Relaxed structures from a DFT study of atomic O adsorbed on fluorinated bixbyite In2O3(111), with 10.1 F per nm²

They can include metastable forms and reference structures, such as a clean host or a free molecule. Learned potentials proposed many of the starting structures, and made any amorphous part.

A slab (F18In48O64), relaxed in r2SCAN+rVV10 with the first 40 atoms held:
130
Lattice="14.3236 0 0 -7.1618 12.4046 0 0 0 26" pbc="T T F"
O -0.072 6.263 5
O 1.769 9.211 5
O -1.705 9.331 5
O 3.417 6.011 5.369
O -3.668 6.436 5.37
O 0.243 12.359 5.369
O 10.505 0.03 5.508
O 8.788 2.981 5.468
O 1.933 3.287 5.507
O 5.347 3.3 5.468
O 7.343 6.12 5.468
O 9.039 9.083 5.508
In -0.003 8.268 5.784
In 6.966 1.944 5.857
In 9.152 5.06 5.857
In 5.36 5.396 5.857
In -1.804 5.543 5.966
In 3.259 8.071 5.965
In -1.462 11.191 5.966
In 10.611 2.016 6.104
In 3.6 2.203 6.105
In 1.517 5.307 6.093
In 7.268 8.181 6.105
In -3.327 8.433 6.094
In 1.802 11.065 6.093
In 0.326 2.225 6.333
In -5.4 11.005 6.333
In 5.066 11.575 6.333
O 1.904 0.682 6.372
O 12.775 1.308 6.37
O 6.798 10.41 6.373
O 5.116 0.781 6.595
O 11.085 4.04 6.595
O 5.277 7.579 6.595
O -0.346 4.232 6.854
O 3.665 9.989 6.854
O -3.326 10.585 6.854
O 1.596 7.308 7.069
O -1.633 7.364 7.07
O 0.03 10.133 7.069
O 7.223 2.189 7.934
O 5.439 5.049 7.931
O 8.8 5.139 7.918
O 10.557 1.823 8.216
O 3.464 2.364 8.244
O 7.452 8.179 8.235
O -3.926 8.251 8.302
O 1.937 4.909 8.359
O 1.962 11.619 8.351
O 0.323 2.004 8.496
O -5.643 11.134 8.479
O 5.295 11.681 8.476
In 2.047 0.831 8.843
In 5.354 1.255 8.835
In 12.593 1.356 8.776
In 10.538 4.03 8.759
In 5.612 7.092 8.788
In 6.848 10.19 8.848
In 7.164 4.081 8.946
In 0.037 4.193 8.984
In -3.642 10.242 8.956
In 3.537 10.345 8.985
In 8.726 1.169 9.093
In 3.8 4.292 9.141
In 8.938 6.932 9.098
In 1.785 6.991 9.109
In -2.046 7.386 9.113
In 0.214 10.505 9.153
O 5.15 9.052 9.522
O -1.634 9.491 9.547
O -3.288 12.271 9.456
O -1.906 3.402 9.555
O -0.254 6.324 9.583
O 3.821 6.49 9.74
O 1.802 9.062 9.724
O 6.896 0.125 9.775
O 10.818 5.909 9.751
O 5.517 3.125 9.937
O 8.929 3.276 9.957
O 7.071 5.907 9.966
O 12.794 0.937 10.873
O 1.72 0.792 10.969
O 7.143 10.405 10.982
O 9.207 0.883 11.116
O 0.248 4.06 11.134
O 8.886 7.523 11.11
O -3.956 10.033 11.109
O 3.692 10.797 11.097
O 3.369 4.225 11.245
F 1.732 6.479 11.29
O -1.966 7.47 11.462
O 0.086 10.487 11.542
O 4.843 1.013 11.565
In -1.49 2.965 11.682
F 5.86 7.426 11.663
In -1.844 9.503 11.717
In 5.276 9.496 11.742
In -3.845 12.051 11.674
In -0.315 6.184 11.79
In 3.806 6.387 11.923
In 10.581 6.477 11.923
In 1.933 9.492 11.906
In -7.103 12.366 11.863
In 7.484 0.108 12.035
In 10.974 0.251 12.043
In 5.022 3.144 12.011
In 7.466 5.973 12.039
In 9.221 2.982 12.067
F 7.117 3.65 12.083
F -2.116 4.979 12.314
In 8.626 9.184 12.34
O 3.577 8.393 12.449
O 9.284 5.016 12.504
O 11.126 2.276 12.608
In 1.758 3.769 12.583
F 0.351 8.099 12.626
O 5.811 1.217 12.685
F 5.453 5.233 12.762
F 0.172 2.062 12.925
F -2.338 11.059 12.98
F -5.492 11.327 13.037
F 2.087 11.391 13.097
F 5.513 11.83 13.069
F -3.878 8.313 13.188
F 3.287 2.564 13.308
F 6.725 9.502 13.295
F 8.292 1.624 13.408
F 0.306 5.082 13.48
F 2.859 5.383 13.514
F 7.942 7.335 13.513
